Relaxed structures from a DFT study of these cases:
- dichlorobis(cyclopentadienyl)hafnium adsorbed on a full inhibitor layer of butanethiol (bound by BuSH → C4H9S* + ½ H2; 5.7 per nm²) on bare Ru(0001)
- the reaction HfCp2Cl2 → Hf(C5H5)2Cl* + Cl* (HfCp2Cl2 = dichlorobis(cyclopentadienyl)hafnium) at a full inhibitor layer of butanethiol (bound by BuSH → C4H9S* + ½ H2; 5.7 per nm²) on bare Ru(0001)
- the reaction HfCp2Cl2 → C10H9Cl2Hf* + H* (by C-H scission; HfCp2Cl2 = dichlorobis(cyclopentadienyl)hafnium) at a full inhibitor layer of butanethiol (bound by BuSH → C4H9S* + ½ H2; 5.7 per nm²) on bare Ru(0001)
- the reaction [C4H9S]* + HfCp2Cl2 → Cl* + [C4H9S]Hf(C5H5)2Cl (HfCp2Cl2 = dichlorobis(cyclopentadienyl)hafnium) at a full inhibitor layer of butanethiol (bound by BuSH → C4H9S* + ½ H2; 5.7 per nm²) on bare Ru(0001)
- dichlorobis(cyclopentadienyl)hafnium adsorbed on a full inhibitor layer of butanethiol (bound by BuSH → C4H9S* + ½ H2; 5.7 per nm²), less one molecule per cell, on bare Ru(0001)
- the reaction HfCp2Cl2 → C10H9Cl2Hf* + H* (by C-H scission; HfCp2Cl2 = dichlorobis(cyclopentadienyl)hafnium) at a full inhibitor layer of butanethiol (bound by BuSH → C4H9S* + ½ H2; 5.7 per nm²), less one molecule per cell, on bare Ru(0001)
- the reaction HfCp2Cl2 → Hf(C5H5)2Cl* + Cl* (HfCp2Cl2 = dichlorobis(cyclopentadienyl)hafnium) at a full inhibitor layer of butanethiol (bound by BuSH → C4H9S* + ½ H2; 5.7 per nm²), less one molecule per cell, on bare Ru(0001)
- the reaction [C4H9S]* + HfCp2Cl2 → Cl* + [C4H9S]Hf(C5H5)2Cl (HfCp2Cl2 = dichlorobis(cyclopentadienyl)hafnium) at a full inhibitor layer of butanethiol (bound by BuSH → C4H9S* + ½ H2; 5.7 per nm²), less one molecule per cell, on bare Ru(0001)

They can include metastable forms and reference structures, such as a clean host or a free molecule. Learned potentials proposed many of the starting structures, and made any amorphous part.

A slab (C42Cl2H82HfRu100S8), relaxed in r2SCAN+rVV10 with the first 50 atoms held:
235
Lattice="13.485 0 0 -6.7425 11.6784 0 0 0 32.5" pbc="T T F"
Ru 0 1.557 6
Ru 2.697 1.557 6
Ru 5.394 1.557 6
Ru 8.091 1.557 6
Ru 10.788 1.557 6
Ru -1.349 3.893 6
Ru 1.348 3.893 6
Ru 4.045 3.893 6
Ru 6.742 3.893 6
Ru 9.439 3.893 6
Ru -2.697 6.229 6
Ru 0 6.229 6
Ru 2.697 6.229 6
Ru 5.394 6.229 6
Ru 8.091 6.229 6
Ru -4.046 8.564 6
Ru -1.349 8.564 6
Ru 1.348 8.564 6
Ru 4.045 8.564 6
Ru 6.742 8.564 6
Ru -5.394 10.9 6
Ru -2.697 10.9 6
Ru 0 10.9 6
Ru 2.697 10.9 6
Ru 5.394 10.9 6
Ru 1.348 0.779 8.126
Ru 4.045 0.779 8.126
Ru 6.742 0.779 8.126
Ru 9.439 0.779 8.126
Ru 12.136 0.779 8.126
Ru 0 3.114 8.126
Ru 2.697 3.114 8.126
Ru 5.394 3.114 8.126
Ru 8.091 3.114 8.126
Ru 10.788 3.114 8.126
Ru -1.349 5.45 8.126
Ru 1.348 5.45 8.126
Ru 4.045 5.45 8.126
Ru 6.742 5.45 8.126
Ru 9.439 5.45 8.126
Ru -2.697 7.786 8.126
Ru 0 7.786 8.126
Ru 2.697 7.786 8.126
Ru 5.394 7.786 8.126
Ru 8.091 7.786 8.126
Ru -4.046 10.121 8.126
Ru -1.349 10.121 8.126
Ru 1.348 10.121 8.126
Ru 4.045 10.121 8.126
Ru 6.742 10.121 8.126
Ru 8.096 1.547 10.218
Ru 10.79 1.555 10.231
Ru -1.355 3.889 10.249
Ru 9.444 3.888 10.244
Ru -2.704 6.231 10.228
Ru -0.006 6.22 10.217
Ru 5.397 6.24 10.24
Ru 8.08 6.237 10.245
Ru -4.047 8.573 10.244
Ru -1.337 8.558 10.226
Ru 1.355 8.559 10.241
Ru 4.053 8.565 10.23
Ru 0.008 10.908 10.244
Ru 2.702 10.901 10.229
Ru 0.012 1.557 10.275
Ru 2.68 1.552 10.263
Ru 5.391 1.553 10.254
Ru 1.357 3.877 10.253
Ru 4.038 3.889 10.255
Ru 6.732 3.893 10.251
Ru 2.693 6.232 10.255
Ru 6.739 8.564 10.258
Ru -5.382 10.918 10.288
Ru -2.703 10.899 10.27
Ru 5.403 10.904 10.262
Ru 4.072 0.763 12.331
Ru 6.759 0.787 12.308
Ru 9.434 0.775 12.281
Ru 12.097 0.763 12.347
Ru 2.7 3.128 12.333
Ru 5.395 3.112 12.314
Ru 8.076 3.137 12.286
Ru 10.766 3.112 12.319
Ru 4.039 5.438 12.302
Ru 6.764 5.447 12.324
Ru 9.456 5.43 12.292
Ru -1.339 5.451 12.285
Ru 1.337 5.484 12.298
Ru -2.671 7.755 12.278
Ru 0.009 7.811 12.289
Ru 2.698 7.766 12.317
Ru 5.425 7.765 12.326
Ru 8.103 7.78 12.313
Ru -4.033 10.122 12.34
Ru -1.339 10.105 12.291
Ru 1.344 10.116 12.312
Ru 4.046 10.118 12.308
Ru 6.76 10.123 12.317
Ru -0.012 3.191 12.366
Ru 1.376 0.748 12.472
H 0.037 1.631 13.3
S 4.067 8.552 14.005
S 10.659 1.542 14.082
S 7.967 4.573 14.123
S -0.189 4.76 14.144
S -3.96 8.264 14.071
S 0.125 9.24 14.11
S 5.495 1.202 14.197
S 3.745 4.113 14.181
C -5.39 11.554 14.355
H 6.042 10.645 14.486
C 7.078 10.655 14.831
H 3.32 0.321 15.277
H 8.62 1.143 15.258
H 9.584 6.258 15.338
H 1.675 7.883 15.31
C -4.328 11.417 15.305
H -2.127 5.419 15.372
C 9.663 1.048 15.569
H -1.733 3.72 15.624
H 1.882 3.993 15.639
H 6.202 3.953 15.604
C -1.326 4.73 15.63
H 2.505 5.644 15.579
C -3.98 7.302 15.637
H 0.003 7.411 15.619
C 0.684 8.26 15.579
H -1.541 10.951 15.633
C 5.8 0.182 15.723
C 7.286 3.978 15.745
C 2.786 4.594 15.681
H 0.107 11.572 15.664
H 3.147 11.666 15.708
H 7.642 2.952 15.845
H 5.336 6.831 15.777
C 4.307 8.695 15.824
H 5.096 9.432 15.922
C 7.605 9.836 15.873
H 8.499 7.453 16.025
Cl 0.298 2.232 16.229
H 3.395 9.139 16.227
C -4.581 10.311 16.154
H 7.116 8.99 16.325
H -2.522 8.703 16.419
C 4.674 7.374 16.466
H 9.737 2.915 16.629
H 3.771 6.771 16.557
H -2.08 7.041 16.613
C -2.931 7.716 16.66
H 1.302 9.966 16.724
C 10 1.865 16.793
H 7.345 5.856 16.784
H 3.849 3.24 16.947
C 3.582 4.302 16.939
H 4.531 4.845 16.916
C 7.711 4.835 16.923
C -0.651 5.07 16.948
C 0.68 9.071 16.855
H -3.899 9.899 16.871
C 5.51 0.948 17.003
H 11.078 1.834 16.956
H 6.026 1.913 16.983
H 0.34 4.624 16.988
H 8.805 4.901 16.955
H -0.494 6.146 17.029
H 4.442 1.179 17.063
H -0.334 9.428 17.053
Hf 0.683 0.145 17.183
Cl 5.176 11.148 17.651
C 5.354 7.472 17.836
H 2.187 7.898 17.815
H 6.258 8.085 17.756
H 8.204 1.498 17.9
C 9.275 1.325 18.02
H -1.584 3.494 18.047
H 9.402 0.238 18.054
C -1.463 4.575 18.141
H -2.474 4.997 18.102
H 2.445 5.691 18.131
H 5.7 6.468 18.092
C -3.513 7.695 18.072
H -4.444 8.275 18.085
C 1.19 8.276 18.05
H 0.251 11.541 18.109
C 5.952 0.163 18.237
H 1.908 4.04 18.25
H 6.114 4.22 18.229
C 2.808 4.66 18.207
H 0.563 7.392 18.198
C 7.205 4.278 18.25
H -3.814 6.672 18.311
H -1.344 10.899 18.286
H 2.753 2.123 18.364
H 7.554 3.25 18.353
H -3.242 11.251 18.43
C 2.178 1.312 18.775
H 4.098 8.983 18.774
C -4.176 11.636 18.797
C 4.511 7.998 18.989
H -2.358 9.28 18.999
H -1.6 7.699 19.083
C -2.56 8.215 19.135
H 3.686 7.323 19.217
H 1.868 9.972 19.225
C 9.769 1.927 19.326
H 9.698 3.017 19.314
C 1.235 9.087 19.337
C 0.888 1.407 19.358
H 7.353 6.12 19.407
C -5.228 10.885 19.376
C 5.804 0.918 19.55
H 10.818 1.666 19.489
H 6.396 1.836 19.543
H 0.297 2.304 19.456
C 3.611 4.493 19.491
C -0.818 4.894 19.485
C 7.659 5.073 19.468
H 4.46 5.179 19.521
H -5.24 9.816 19.53
H 4.01 3.48 19.588
H 0.177 4.45 19.559
H 8.747 5.056 19.566
H -0.696 5.969 19.635
H 0.237 9.429 19.622
C 0.494 0.112 19.741
H 4.767 1.194 19.744
H 5.118 8.088 19.893
H -2.959 8.082 20.142
H 9.192 1.562 20.18
H 1.636 8.498 20.165
H 6.291 11.524 20.183
H -1.419 4.513 20.314
H 6.146 0.309 20.39
H 2.995 4.69 20.371
H 7.24 4.655 20.386

A slab (C42Cl2H82HfRu100S8), relaxed in r2SCAN+rVV10 with the first 50 atoms held:
235
Lattice="13.485 0 0 -6.7425 11.6784 0 0 0 32.5" pbc="T T F"
Ru 0 1.557 6
Ru 2.697 1.557 6
Ru 5.394 1.557 6
Ru 8.091 1.557 6
Ru 10.788 1.557 6
Ru -1.349 3.893 6
Ru 1.348 3.893 6
Ru 4.045 3.893 6
Ru 6.742 3.893 6
Ru 9.439 3.893 6
Ru -2.697 6.229 6
Ru 0 6.229 6
Ru 2.697 6.229 6
Ru 5.394 6.229 6
Ru 8.091 6.229 6
Ru -4.046 8.564 6
Ru -1.349 8.564 6
Ru 1.348 8.564 6
Ru 4.045 8.564 6
Ru 6.742 8.564 6
Ru -5.394 10.9 6
Ru -2.697 10.9 6
Ru 0 10.9 6
Ru 2.697 10.9 6
Ru 5.394 10.9 6
Ru 1.348 0.779 8.126
Ru 4.045 0.779 8.126
Ru 6.742 0.779 8.126
Ru 9.439 0.779 8.126
Ru 12.136 0.779 8.126
Ru 0 3.114 8.126
Ru 2.697 3.114 8.126
Ru 5.394 3.114 8.126
Ru 8.091 3.114 8.126
Ru 10.788 3.114 8.126
Ru -1.349 5.45 8.126
Ru 1.348 5.45 8.126
Ru 4.045 5.45 8.126
Ru 6.742 5.45 8.126
Ru 9.439 5.45 8.126
Ru -2.697 7.786 8.126
Ru 0 7.786 8.126
Ru 2.697 7.786 8.126
Ru 5.394 7.786 8.126
Ru 8.091 7.786 8.126
Ru -4.046 10.121 8.126
Ru -1.349 10.121 8.126
Ru 1.348 10.121 8.126
Ru 4.045 10.121 8.126
Ru 6.742 10.121 8.126
Ru 8.1 1.549 10.219
Ru 5.389 1.552 10.249
Ru 10.792 1.555 10.235
Ru -1.351 3.892 10.246
Ru 6.733 3.895 10.249
Ru 9.446 3.89 10.243
Ru -2.702 6.23 10.235
Ru -0.005 6.219 10.224
Ru 5.399 6.24 10.235
Ru 8.08 6.239 10.246
Ru -4.045 8.571 10.245
Ru -1.338 8.556 10.224
Ru 1.354 8.557 10.242
Ru 4.053 8.565 10.229
Ru 0.008 10.905 10.239
Ru 2.703 10.898 10.229
Ru 0.004 1.562 10.275
Ru 2.677 1.559 10.282
Ru 1.353 3.877 10.268
Ru 4.038 3.887 10.255
Ru 2.69 6.227 10.258
Ru 6.739 8.565 10.255
Ru -5.385 10.917 10.274
Ru -2.707 10.902 10.263
Ru 5.401 10.906 10.26
Ru 4.088 0.766 12.325
Ru 6.767 0.783 12.293
Ru 9.439 0.772 12.279
Ru 12.12 0.761 12.336
Ru 5.401 3.105 12.31
Ru 8.079 3.144 12.286
Ru 10.77 3.099 12.32
Ru -1.347 5.446 12.301
Ru 4.049 5.434 12.297
Ru 6.769 5.448 12.322
Ru 9.455 5.437 12.288
Ru 1.34 5.492 12.299
Ru -2.675 7.762 12.283
Ru 0.008 7.812 12.289
Ru 2.695 7.763 12.315
Ru 5.429 7.761 12.326
Ru 8.105 7.789 12.321
Ru -4.037 10.132 12.329
Ru -1.346 10.102 12.288
Ru 1.344 10.116 12.311
Ru 4.045 10.119 12.308
Ru 6.755 10.13 12.297
Ru 1.31 0.728 12.449
Ru -0.034 3.174 12.371
Ru 2.711 3.16 12.388
H 1.356 2.312 13.34
S 4.061 8.546 13.994
S 5.514 1.292 14.148
S 10.632 1.58 14.094
S 7.934 4.574 14.146
S -3.952 8.273 14.095
S 0.085 9.271 14.098
S -0.313 4.68 14.199
S 3.71 4.27 14.26
C -5.377 11.618 14.382
H 6.402 10.205 14.732
H 8.43 1.468 15.011
C -6.099 10.566 15.025
H 3.202 0.958 15.08
C 2.507 0.148 15.22
H -2.434 4.487 15.334
H -3.612 6.253 15.334
H 1.524 7.83 15.31
C 9.4 1.251 15.463
H 6.012 4.131 15.506
H 3.041 6.198 15.53
H 9.474 0.17 15.607
C -1.413 4.248 15.636
C -3.91 7.256 15.638
H -0.162 7.428 15.603
C 0.552 8.253 15.571
H -1.57 11.068 15.569
H 6.803 0.046 15.72
C 5.743 0.309 15.714
H -1.323 3.165 15.713
C 7.082 4.068 15.717
H 1.841 4.906 15.658
C 2.906 5.128 15.697
H 6.253 7.997 15.659
H 7.338 3.016 15.847
C 4.226 8.655 15.823
H 8.534 7.214 15.961
H 4.347 9.716 16.03
C -5.339 10.035 16.106
H 3.276 8.324 16.245
C -4.166 10.84 16.216
H 5.16 6.78 16.257
C 5.4 7.843 16.332
Cl 1.118 2.576 16.475
H -1.976 7.605 16.503
C 9.657 2.013 16.747
H 9.262 3.028 16.671
C -3.019 7.849 16.71
H -3.072 8.931 16.663
H 7.921 9.153 16.68
H 1.244 9.927 16.718
H 7.089 5.901 16.833
C 0.571 9.068 16.845
Cl 11.921 0.021 16.948
H 10.725 2.116 16.906
H 3.73 3.567 16.92
C -0.989 4.925 16.927
C 7.498 4.892 16.922
H 8.588 5.005 16.944
H -1.313 5.966 16.934
H -3.363 10.725 16.924
C 5.362 1.044 16.987
H 4.297 1.303 16.988
H 5.899 1.994 17.041
C 3.568 4.648 16.983
H 0.101 4.942 16.997
H -0.426 9.478 17.027
H 4.562 5.097 17.063
Hf 0.781 0.35 17.162
H 2.007 7.83 17.832
C 5.786 8.223 17.762
H 6.159 9.247 17.756
H 9.3 0.217 17.856
H 7.962 1.34 17.883
C 9.051 1.28 17.941
C 1.021 8.248 18.047
H -1.277 3.147 18.074
C -1.548 4.204 18.15
H 10.842 4.234 18.126
C -3.414 7.397 18.113
H 6.621 7.589 18.078
H -0.035 11.486 18.125
C 5.697 0.207 18.224
H 5.962 4.093 18.211
C 7.043 4.25 18.23
H 1.842 4.378 18.214
H -3.253 6.321 18.22
H 0.357 7.386 18.175
H 8.991 7.546 18.241
H 7.487 3.256 18.293
C 2.774 4.946 18.252
H 2.483 5.998 18.279
H -1.688 10.997 18.254
H 3.909 8.912 18.593
H 4.16 7.173 18.755
C 4.66 8.141 18.782
H -3.421 11.547 18.988
C 2.273 0.041 19.148
H -1.584 8.027 19.085
C -2.662 8.147 19.202
H -2.877 9.218 19.159
H -5.315 9.653 19.173
H 1.764 9.914 19.221
C 1.659 1.297 19.329
C 9.536 1.788 19.292
H 2.146 2.257 19.278
C 1.091 9.058 19.334
C -5.471 10.718 19.255
H 10.615 1.639 19.383
H 9.338 2.855 19.424
C 5.599 0.982 19.532
C 0.277 1.08 19.529
H 3.895 3.561 19.495
C 3.541 4.595 19.521
H 0.046 4.673 19.542
C -1.041 4.766 19.47
C 7.423 5.045 19.472
H 8.503 5.208 19.522
H 6.941 6.025 19.486
C 6.789 11.363 19.505
H 6.345 1.778 19.566
H 4.424 5.226 19.648
H -1.286 5.825 19.576
H 0.111 9.45 19.614
H 5.829 10.883 19.609
H 4.621 1.45 19.656
H -0.47 1.846 19.67
H 5.037 8.293 19.796
H 9.051 1.255 20.113
H -2.933 7.796 20.2
H 1.46 8.452 20.165
H -1.48 4.241 20.322
H 5.765 0.331 20.393
H 7.124 4.518 20.381
H 2.919 4.714 20.412

A slab (C32H72Ru100S8), relaxed in r2SCAN+rVV10 with the first 50 atoms held:
212
Lattice="13.485 0 0 -6.7425 11.6784 0 0 0 27.5" pbc="T T F"
Ru 0 1.557 6
Ru 2.697 1.557 6
Ru 5.394 1.557 6
Ru 8.091 1.557 6
Ru 10.788 1.557 6
Ru -1.349 3.893 6
Ru 1.348 3.893 6
Ru 4.045 3.893 6
Ru 6.742 3.893 6
Ru 9.439 3.893 6
Ru -2.697 6.229 6
Ru 0 6.229 6
Ru 2.697 6.229 6
Ru 5.394 6.229 6
Ru 8.091 6.229 6
Ru -4.046 8.564 6
Ru -1.349 8.564 6
Ru 1.348 8.564 6
Ru 4.045 8.564 6
Ru 6.742 8.564 6
Ru -5.394 10.9 6
Ru -2.697 10.9 6
Ru 0 10.9 6
Ru 2.697 10.9 6
Ru 5.394 10.9 6
Ru 1.348 0.779 8.126
Ru 4.045 0.779 8.126
Ru 6.742 0.779 8.126
Ru 9.439 0.779 8.126
Ru 12.136 0.779 8.126
Ru 0 3.114 8.126
Ru 2.697 3.114 8.126
Ru 5.394 3.114 8.126
Ru 8.091 3.114 8.126
Ru 10.788 3.114 8.126
Ru -1.349 5.45 8.126
Ru 1.348 5.45 8.126
Ru 4.045 5.45 8.126
Ru 6.742 5.45 8.126
Ru 9.439 5.45 8.126
Ru -2.697 7.786 8.126
Ru 0 7.786 8.126
Ru 2.697 7.786 8.126
Ru 5.394 7.786 8.126
Ru 8.091 7.786 8.126
Ru -4.046 10.121 8.126
Ru -1.349 10.121 8.126
Ru 1.348 10.121 8.126
Ru 4.045 10.121 8.126
Ru 6.742 10.121 8.126
Ru 8.098 1.55 10.218
Ru 10.795 1.557 10.231
Ru -2.696 6.235 10.247
Ru -0.004 6.22 10.233
Ru 5.4 6.239 10.236
Ru 8.087 6.238 10.25
Ru -4.044 8.57 10.238
Ru -1.346 8.553 10.247
Ru 4.053 8.566 10.234
Ru 6.742 8.563 10.241
Ru 0.01 10.909 10.249
Ru 2.701 10.908 10.234
Ru 0.011 1.546 10.257
Ru 2.681 1.549 10.251
Ru 5.389 1.555 10.256
Ru -1.354 3.886 10.258
Ru 1.356 3.883 10.252
Ru 4.041 3.89 10.251
Ru 6.733 3.894 10.253
Ru 9.448 3.888 10.251
Ru 2.694 6.235 10.267
Ru 1.358 8.559 10.256
Ru -5.386 10.908 10.265
Ru -2.699 10.901 10.275
Ru 5.399 10.907 10.26
Ru 1.346 0.78 12.312
Ru 4.044 0.76 12.34
Ru 6.764 0.783 12.313
Ru 9.438 0.772 12.295
Ru 0.02 3.139 12.324
Ru 2.7 3.118 12.338
Ru 5.399 3.114 12.318
Ru 8.082 3.15 12.285
Ru 10.782 3.11 12.328
Ru -1.349 5.443 12.323
Ru 4.045 5.441 12.302
Ru 9.464 5.421 12.31
Ru 1.349 5.464 12.309
Ru 6.758 5.455 12.322
Ru -2.682 7.766 12.316
Ru 0.013 7.811 12.303
Ru 2.707 7.772 12.331
Ru 5.435 7.776 12.323
Ru 8.086 7.806 12.314
Ru -1.335 10.112 12.296
Ru 1.344 10.115 12.322
Ru 4.054 10.123 12.307
Ru 6.756 10.158 12.287
Ru 12.179 0.748 12.359
Ru -4.059 10.162 12.353
S -4.038 8.504 14.028
S 4.149 8.607 14.037
S 10.748 1.468 14.066
S -0.144 4.635 14.119
S 8.015 4.624 14.111
S 0.152 9.22 14.136
S 5.44 1.147 14.173
S 3.771 4.108 14.176
H 1.774 7.949 15.338
H 8.913 0.822 15.466
H -1.87 3.741 15.492
H -1.754 10.878 15.533
H 3.492 11.33 15.494
C 9.994 0.712 15.589
H 8 2.78 15.642
H 6.457 3.65 15.619
H 2.631 5.708 15.584
C 0.775 8.297 15.617
C 5.575 0.106 15.694
C 7.542 3.77 15.687
C -0.836 4.008 15.719
H 1.951 4.078 15.726
C 2.879 4.65 15.708
H 9.285 6.822 15.661
H 0.123 7.426 15.704
C -4.331 7.904 15.745
H 5.47 9.69 15.687
H 5.897 7.164 15.761
C 4.694 8.924 15.781
H -0.114 11.506 15.762
H -0.282 3.089 15.929
H 8.102 8.115 15.953
H 3.831 9.35 16.3
C 5.207 7.667 16.451
H -2.371 8.426 16.459
H -1.326 5.888 16.643
H 4.37 6.98 16.608
H 1.401 10.024 16.737
H 4.054 1.096 16.839
C -3.415 8.512 16.787
C 5.125 0.878 16.919
C 10.493 1.311 16.885
H 11.587 1.263 16.921
H 10.226 2.373 16.93
C 3.718 4.387 16.945
C 7.976 4.538 16.917
H 9.065 4.679 16.896
H 4.683 4.901 16.856
C -0.726 4.996 16.861
H 7.536 5.542 16.9
C 0.784 9.128 16.882
H -3.627 9.584 16.882
H 5.643 1.842 16.953
H 3.945 3.32 17.009
H 0.312 5.333 16.958
H -0.228 9.479 17.101
H 6.707 8.678 17.617
H 2.33 7.989 17.831
C 5.904 7.951 17.783
H 8.806 0.608 18.02
H -3.29 6.766 18.031
H 3.439 11.205 18.031
C 9.901 0.585 18.088
H -2.254 4.158 18.129
H 2.686 5.878 18.104
H 6.394 7.03 18.121
C -3.599 7.813 18.133
C 1.312 8.321 18.063
C 5.407 0.108 18.205
H 7.976 2.799 18.186
H 6.487 3.72 18.234
C 7.577 3.821 18.204
C -1.179 4.368 18.18
C 3.009 4.838 18.219
H 0.712 7.411 18.168
H -1.826 10.81 18.152
H -0.69 3.394 18.297
H 2.091 4.251 18.343
H -0.261 11.583 18.271
H 8.82 7.785 18.383
H 4.493 9.391 18.608
C 4.984 8.457 18.887
H -1.763 8.533 19.037
H 4.202 7.728 19.113
H -1.338 6.224 19.295
C -2.831 8.475 19.268
H 1.932 9.986 19.311
H 3.886 1.084 19.408
C 10.35 1.168 19.42
C -0.878 5.239 19.391
H 4.799 5.29 19.357
C 1.311 9.09 19.377
H -3.187 9.493 19.44
C 4.952 0.846 19.456
H 11.438 1.119 19.52
H 10.057 2.217 19.506
C 8.062 4.543 19.454
H 9.151 4.648 19.45
C 3.879 4.708 19.462
H 0.199 5.388 19.505
H 7.64 5.549 19.515
H 5.498 1.786 19.571
H 4.164 3.668 19.634
H 0.301 9.41 19.645
H 5.541 8.643 19.809
H -2.94 7.92 20.202
H 1.695 8.477 20.195
H 9.911 0.629 20.263
H -1.251 4.785 20.312
H 5.123 0.251 20.356
H 7.78 4.007 20.363
H 3.36 5.063 20.356

A slab (C42Cl2H82HfRu100S8), relaxed in r2SCAN+rVV10 with the first 50 atoms held:
235
Lattice="13.485 0 0 -6.7425 11.6784 0 0 0 32.5" pbc="T T F"
Ru 0 1.557 6
Ru 2.697 1.557 6
Ru 5.394 1.557 6
Ru 8.091 1.557 6
Ru 10.788 1.557 6
Ru -1.349 3.893 6
Ru 1.348 3.893 6
Ru 4.045 3.893 6
Ru 6.742 3.893 6
Ru 9.439 3.893 6
Ru -2.697 6.229 6
Ru 0 6.229 6
Ru 2.697 6.229 6
Ru 5.394 6.229 6
Ru 8.091 6.229 6
Ru -4.046 8.564 6
Ru -1.349 8.564 6
Ru 1.348 8.564 6
Ru 4.045 8.564 6
Ru 6.742 8.564 6
Ru -5.394 10.9 6
Ru -2.697 10.9 6
Ru 0 10.9 6
Ru 2.697 10.9 6
Ru 5.394 10.9 6
Ru 1.348 0.779 8.126
Ru 4.045 0.779 8.126
Ru 6.742 0.779 8.126
Ru 9.439 0.779 8.126
Ru 12.136 0.779 8.126
Ru 0 3.114 8.126
Ru 2.697 3.114 8.126
Ru 5.394 3.114 8.126
Ru 8.091 3.114 8.126
Ru 10.788 3.114 8.126
Ru -1.349 5.45 8.126
Ru 1.348 5.45 8.126
Ru 4.045 5.45 8.126
Ru 6.742 5.45 8.126
Ru 9.439 5.45 8.126
Ru -2.697 7.786 8.126
Ru 0 7.786 8.126
Ru 2.697 7.786 8.126
Ru 5.394 7.786 8.126
Ru 8.091 7.786 8.126
Ru -4.046 10.121 8.126
Ru -1.349 10.121 8.126
Ru 1.348 10.121 8.126
Ru 4.045 10.121 8.126
Ru 6.742 10.121 8.126
Ru 5.392 1.551 10.231
Ru 8.098 1.554 10.234
Ru 10.787 1.563 10.235
Ru 6.735 3.9 10.249
Ru -0.008 6.21 10.246
Ru 2.688 6.229 10.239
Ru 5.399 6.246 10.234
Ru 8.091 6.235 10.246
Ru -4.036 8.558 10.244
Ru 4.049 8.564 10.235
Ru 0.002 10.901 10.238
Ru 2.698 10.896 10.238
Ru 5.4 10.918 10.246
Ru -0.011 1.569 10.279
Ru 2.686 1.56 10.26
Ru -1.339 3.893 10.278
Ru 1.337 3.888 10.267
Ru 4.051 3.891 10.251
Ru 9.451 3.894 10.259
Ru -2.685 6.223 10.28
Ru 1.351 8.547 10.252
Ru -1.345 8.551 10.252
Ru 6.734 8.569 10.252
Ru -5.394 10.891 10.253
Ru -2.704 10.898 10.251
Ru 1.344 0.751 12.305
Ru 4.065 0.775 12.303
Ru 6.746 0.793 12.292
Ru 9.424 0.771 12.298
Ru 12.124 0.768 12.316
Ru 2.701 3.115 12.299
Ru 5.402 3.124 12.309
Ru 8.065 3.146 12.298
Ru 10.777 3.119 12.332
Ru -1.339 5.439 12.321
Ru 4.045 5.44 12.287
Ru 6.772 5.449 12.294
Ru 1.387 5.461 12.331
Ru 9.429 5.452 12.326
Ru -0.006 7.778 12.333
Ru 2.723 7.796 12.317
Ru 5.426 7.779 12.325
Ru 8.089 7.804 12.319
Ru -4.046 10.122 12.315
Ru -1.307 10.093 12.302
Ru 4.06 10.114 12.296
Ru 6.741 10.132 12.271
Ru 1.351 10.156 12.299
Ru -0.005 3.107 12.419
Ru -2.69 7.757 12.354
S 5.448 1.497 14.069
S 10.482 1.656 14.127
S 2.775 4.812 14.104
S -4.069 8.46 14.112
S 3.933 8.683 14.099
S -0.074 9.263 14.111
S 8.004 4.624 14.191
H -0.789 5.295 14.45
Cl 1.809 0.658 14.643
H 5.669 11.405 14.706
S 0.018 3.107 14.888
H 6.317 6.09 15.115
H 8.402 2.089 15.183
H 5.837 4.396 15.222
H -2.031 4.341 15.272
C -0.97 4.596 15.298
C 6.653 5.095 15.423
H 6.91 0.233 15.475
H 2.148 6.604 15.536
C 9.356 1.78 15.607
H 3.889 6.282 15.597
H -1.381 7.994 15.624
H 2.129 8.996 15.598
H 7.545 9.79 15.62
H 3.185 10.413 15.565
C 5.978 0.759 15.69
C 2.902 5.822 15.655
H 9.4 6.655 15.659
H 7.88 7.561 15.709
C 8.967 7.655 15.743
C -0.981 9.005 15.711
C 3.164 9.327 15.669
H -1.817 9.704 15.678
C 5.852 11.196 15.751
H 5.21 0.022 15.909
H 9.253 0.75 15.965
H 3.356 2.233 16.21
C 6.857 10.336 16.244
H 0.071 6.154 16.361
H 9.451 3.725 16.476
H -3.353 11.229 16.459
C -0.565 5.293 16.597
H 7.045 2.319 16.666
C 9.849 2.729 16.693
H 10.936 2.822 16.657
C 11.923 0.078 16.844
H 11.156 0.822 16.797
C 6.126 1.756 16.818
H 5.317 2.489 16.798
H 1.843 4.357 16.775
H 0.48 10.105 16.847
Hf 0.72 0.976 16.946
C 2.699 5.015 16.92
C 7.081 5.09 16.879
C 3.85 8.855 16.929
H 4.899 9.138 16.908
C -0.115 9.19 16.943
H 8.066 5.542 16.988
H 3.834 7.769 16.957
C -4.066 8.377 17
H 0.598 8.361 17.001
H -2.985 8.461 17.011
H -4.447 9.396 16.998
C 3.058 1.674 17.083
H 3.563 4.362 17.076
H -2.189 6.629 17.057
C 3.058 0.256 17.203
H 0.038 4.612 17.188
H 7.17 4.072 17.256
H -2.503 4.96 17.45
H 6.072 6.911 17.414
H 5.066 5.494 17.46
C -1.731 5.73 17.473
C 6.06 5.857 17.718
C 6.78 10.35 17.656
H 1.68 6.626 17.898
C 5.766 11.253 18.031
H 8.406 1.949 18.084
C 9.439 2.289 18.102
C 2.498 5.934 18.129
H 3.142 10.502 18.115
H 5.288 0.383 18.229
H 7.036 0.429 18.247
C 6.142 1.058 18.176
H 3.386 6.552 18.239
H 9.362 6.612 18.206
H 7.864 7.504 18.181
C 8.946 7.622 18.245
H 2.143 9.077 18.211
C -0.935 9.249 18.23
C 3.179 9.409 18.184
H -1.662 10.062 18.15
C 2.492 2.191 18.256
H -1.515 8.333 18.316
H 7.368 9.759 18.334
H 10.033 1.416 18.394
Cl -0.534 2.56 18.381
H 2.286 3.218 18.464
C -4.22 11.606 18.462
H 9.012 4.257 18.913
C -1.302 5.957 18.919
H -4.305 10.615 18.865
H -0.44 6.624 18.981
H 5.483 11.515 19.038
C 2.128 1.115 19.098
C 9.592 3.366 19.167
C 6.25 5.73 19.226
H 5.147 2.598 19.309
H 10.634 3.661 19.283
C 6.07 2.013 19.357
H 6.91 2.708 19.376
H -1.009 5.01 19.373
H 1.331 4.657 19.47
C 2.228 5.28 19.479
H 7.283 5.918 19.524
H -2.103 6.386 19.526
C 3.857 8.997 19.487
H 4.933 9.176 19.453
C -0.114 9.418 19.501
H 0.503 10.318 19.472
H 5.992 4.728 19.568
C -4.197 8.226 19.607
H 3.709 7.937 19.696
H -3.172 8.594 19.655
H 0.553 8.567 19.662
H 3.073 4.666 19.803
H 5.615 6.439 19.763
H -4.861 9.05 19.88
H 1.626 1.201 20.049
H 9.239 3.007 20.137
H 2.079 6.051 20.239
H 6.067 1.468 20.304
H 3.45 9.554 20.335
H -4.313 7.473 20.389
H -0.768 9.49 20.374
